Relaxed structures: Pd(001) on La2O3(0001) (A-type sesquioxide structure)

The metal film is strained to fit the substrate, and the learned potential PET-MAD placed it. DFT then relaxed the substrate's upper half and the film's two nearest planes, with the rest of the film rigid.

The substrate's slab alone (32 La and 48 O atoms), relaxed in r2SCAN+rVV10:
80
Lattice="7.8573 0 0 0 13.6093 0 0 0 29.6504" pbc="T T F"
O 0.005 2.272 5.5
O 3.934 2.272 5.5
O 1.97 5.675 5.5
O 5.899 5.675 5.5
O 0.005 9.077 5.5
O 3.934 9.077 5.5
O 1.97 12.479 5.5
O 5.899 12.479 5.5
La 1.982 1.147 6.103
La 5.91 1.147 6.103
La 0.017 4.549 6.103
La 3.946 4.549 6.103
La 1.982 7.951 6.103
La 5.91 7.951 6.103
La 0.017 11.354 6.103
La 3.946 11.354 6.103
O 1.945 3.388 7.606
O 5.874 3.388 7.606
O 3.91 6.79 7.606
O 7.838 6.79 7.606
O 1.945 10.192 7.606
O 5.874 10.192 7.606
O 3.91 13.595 7.606
O 7.838 13.595 7.606
La 0.004 2.271 9.084
La 3.933 2.271 9.084
La 1.968 5.673 9.084
La 5.897 5.673 9.084
La 0.004 9.076 9.084
La 3.933 9.076 9.084
La 1.968 12.478 9.084
La 5.897 12.478 9.084
O 1.964 1.134 9.743
O 5.893 1.134 9.743
O 0 4.536 9.743
O 3.929 4.536 9.743
O 1.964 7.939 9.743
O 5.893 7.939 9.743
O 0 11.341 9.743
O 3.929 11.341 9.743
O 0 2.268 11.527
O 3.929 2.268 11.527
O 1.964 5.671 11.527
O 5.893 5.671 11.527
O 0 9.073 11.527
O 3.929 9.073 11.527
O 1.964 12.475 11.527
O 5.893 12.475 11.527
La 1.965 1.132 12.184
La 5.894 1.132 12.184
La 0.001 4.534 12.184
La 3.929 4.534 12.184
La 1.965 7.937 12.184
La 5.894 7.937 12.184
La 0.001 11.339 12.184
La 3.929 11.339 12.184
O 3.924 0.007 13.666
O 7.852 0.007 13.666
O 1.959 3.409 13.666
O 5.888 3.409 13.666
O 3.924 6.812 13.666
O 7.852 6.812 13.666
O 1.959 10.214 13.666
O 5.888 10.214 13.666
La 3.927 2.256 15.169
La 7.856 2.256 15.169
La 1.963 5.658 15.169
La 5.891 5.658 15.169
La 3.927 9.061 15.169
La 7.856 9.061 15.169
La 1.963 12.463 15.169
La 5.891 12.463 15.169
O 1.961 1.128 15.774
O 5.89 1.128 15.774
O 3.925 4.53 15.774
O 7.854 4.53 15.774
O 1.961 7.933 15.774
O 5.89 7.933 15.774
O 3.925 11.335 15.774
O 7.854 11.335 15.774

The strained film alone (60 Pd atoms), relaxed in r2SCAN+rVV10:
60
Lattice="7.8573 0 0 0 13.6093 0 0 0 29.6504" pbc="T T F"
Pd 1.285 1.098 17.837
Pd 3.904 1.098 17.837
Pd 6.523 1.098 17.837
Pd 1.285 3.82 17.837
Pd 3.904 3.82 17.837
Pd 6.523 3.82 17.837
Pd 1.285 6.542 17.837
Pd 3.904 6.542 17.837
Pd 6.523 6.542 17.837
Pd 1.285 9.264 17.837
Pd 3.904 9.264 17.837
Pd 6.523 9.264 17.837
Pd 1.285 11.986 17.837
Pd 3.904 11.986 17.837
Pd 6.523 11.986 17.837
Pd 2.596 2.46 19.846
Pd 5.215 2.46 19.846
Pd 7.834 2.46 19.846
Pd 2.596 5.181 19.846
Pd 5.215 5.181 19.846
Pd 7.834 5.181 19.846
Pd 2.596 7.903 19.846
Pd 5.215 7.903 19.846
Pd 7.834 7.903 19.846
Pd 2.596 10.625 19.846
Pd 5.215 10.625 19.846
Pd 7.834 10.625 19.846
Pd 2.596 13.347 19.846
Pd 5.215 13.347 19.846
Pd 7.834 13.347 19.846
Pd 1.288 1.1 21.875
Pd 3.907 1.1 21.875
Pd 6.526 1.1 21.875
Pd 1.288 3.822 21.875
Pd 3.907 3.822 21.875
Pd 6.526 3.822 21.875
Pd 1.288 6.544 21.875
Pd 3.907 6.544 21.875
Pd 6.526 6.544 21.875
Pd 1.288 9.266 21.875
Pd 3.907 9.266 21.875
Pd 6.526 9.266 21.875
Pd 1.288 11.988 21.875
Pd 3.907 11.988 21.875
Pd 6.526 11.988 21.875
Pd 2.597 2.461 23.821
Pd 5.216 2.461 23.821
Pd 7.835 2.461 23.821
Pd 2.597 5.183 23.821
Pd 5.216 5.183 23.821
Pd 7.835 5.183 23.821
Pd 2.597 7.905 23.821
Pd 5.216 7.905 23.821
Pd 7.835 7.905 23.821
Pd 2.597 10.627 23.821
Pd 5.216 10.627 23.821
Pd 7.835 10.627 23.821
Pd 2.597 13.348 23.821
Pd 5.216 13.348 23.821
Pd 7.835 13.348 23.821
